Relaxed surfaces of Cs2Au3Sn (Pmma)

Miller indices refer to the conventional cell with roughly a = 6.1 Å, b = 6.9 Å, c = 9.1 Å. A slab's termination, or an adsorbate's site, needn't be the most stable one. Unless it was free, the lattice is the bulk crystal's, which may come from another functional.

A (101) slab with H added as an adsorbate (24 Au, 16 Cs, 1 H and 8 Sn atoms), relaxed in RPBE with the first 31 atoms held:
49
Lattice="11.2068 0 0 0 14.1243 0 0 0 27.0779" pbc="T T F"
Au 8.856 0 7.088
Cs 1.271 0 7.242
Cs 6.985 3.173 7.433
Cs 6.985 10.951 7.433
Cs 1.439 7.062 7.503
Sn 2.959 3.514 8.934
Sn 2.959 10.61 8.934
Au 9.603 1.423 9.565
Au 9.562 5.652 9.616
Au 9.562 8.473 9.616
Au 9.603 12.701 9.565
Au 7.07 0 9.911
Au 4.475 1.45 9.92
Au 4.485 5.605 9.866
Au 7.069 7.062 9.863
Au 4.485 8.519 9.866
Au 4.475 12.675 9.92
Sn 11.166 3.533 10.325
Sn 11.166 10.591 10.325
Cs 1.515 0 11.519
Cs 7.228 3.534 11.594
Cs 1.538 7.062 11.564
Cs 7.228 10.59 11.594
Au 5.282 0 12.319
Au 5.33 7.062 12.259
Cs 9.074 0 13.013
Cs 3.383 3.528 12.984
Cs 3.383 10.596 12.984
Cs 9.097 7.062 13.059
Sn 10.653 3.529 14.253
Sn 10.653 10.595 14.253
Au 6.155 1.449 14.735
Au 6.165 5.599 14.672
Au 6.166 8.524 14.672
Au 6.156 12.675 14.735
Au 3.565 -0.001 14.755
Au 3.654 7.063 14.766
Au 1.058 1.412 14.976
Au 1.007 5.625 15.028
Au 1.006 8.498 15.029
Au 1.056 12.714 14.976
Sn 7.689 3.554 15.668
Sn 7.688 10.571 15.669
Cs 9.215 0 17.067
Cs 3.773 3.63 17.107
Cs 3.773 10.49 17.107
Au 2.208 7.061 17.179
Cs 9.437 7.061 17.285
H 2.188 7.061 18.81

A (101) slab (24 Au, 16 Cs and 8 Sn atoms), relaxed in RPBE with the first 31 atoms held:
48
Lattice="11.2068 0 0 0 14.1243 0 0 0 27.0779" pbc="T T F"
Au 8.856 0 7.088
Cs 1.271 0 7.242
Cs 6.985 3.173 7.433
Cs 6.985 10.951 7.433
Cs 1.439 7.062 7.503
Sn 2.959 3.514 8.934
Sn 2.959 10.61 8.934
Au 9.603 1.423 9.565
Au 9.562 5.652 9.616
Au 9.562 8.473 9.616
Au 9.603 12.701 9.565
Au 7.07 0 9.911
Au 4.475 1.45 9.92
Au 4.485 5.605 9.866
Au 7.069 7.062 9.863
Au 4.485 8.519 9.866
Au 4.475 12.675 9.92
Sn 11.166 3.533 10.325
Sn 11.166 10.591 10.325
Cs 1.515 0 11.519
Cs 7.228 3.534 11.594
Cs 1.538 7.062 11.564
Cs 7.228 10.59 11.594
Au 5.282 0 12.319
Au 5.33 7.062 12.259
Cs 9.074 0 13.013
Cs 3.383 3.528 12.984
Cs 3.383 10.596 12.984
Cs 9.097 7.062 13.059
Sn 10.653 3.529 14.253
Sn 10.653 10.595 14.253
Au 6.146 5.61 14.648
Au 3.538 7.063 14.643
Au 6.147 8.514 14.648
Au 3.539 -0.001 14.71
Au 6.128 1.461 14.701
Au 6.129 12.664 14.701
Au 1.047 1.411 14.968
Au 1.013 5.641 15.014
Au 1.011 8.482 15.014
Au 1.045 12.715 14.969
Sn 7.651 3.545 15.655
Sn 7.651 10.579 15.655
Cs 9.168 0 17.071
Cs 3.61 3.921 17.151
Cs 3.61 10.199 17.152
Cs 9.308 7.061 17.341
Au 1.702 7.061 17.532
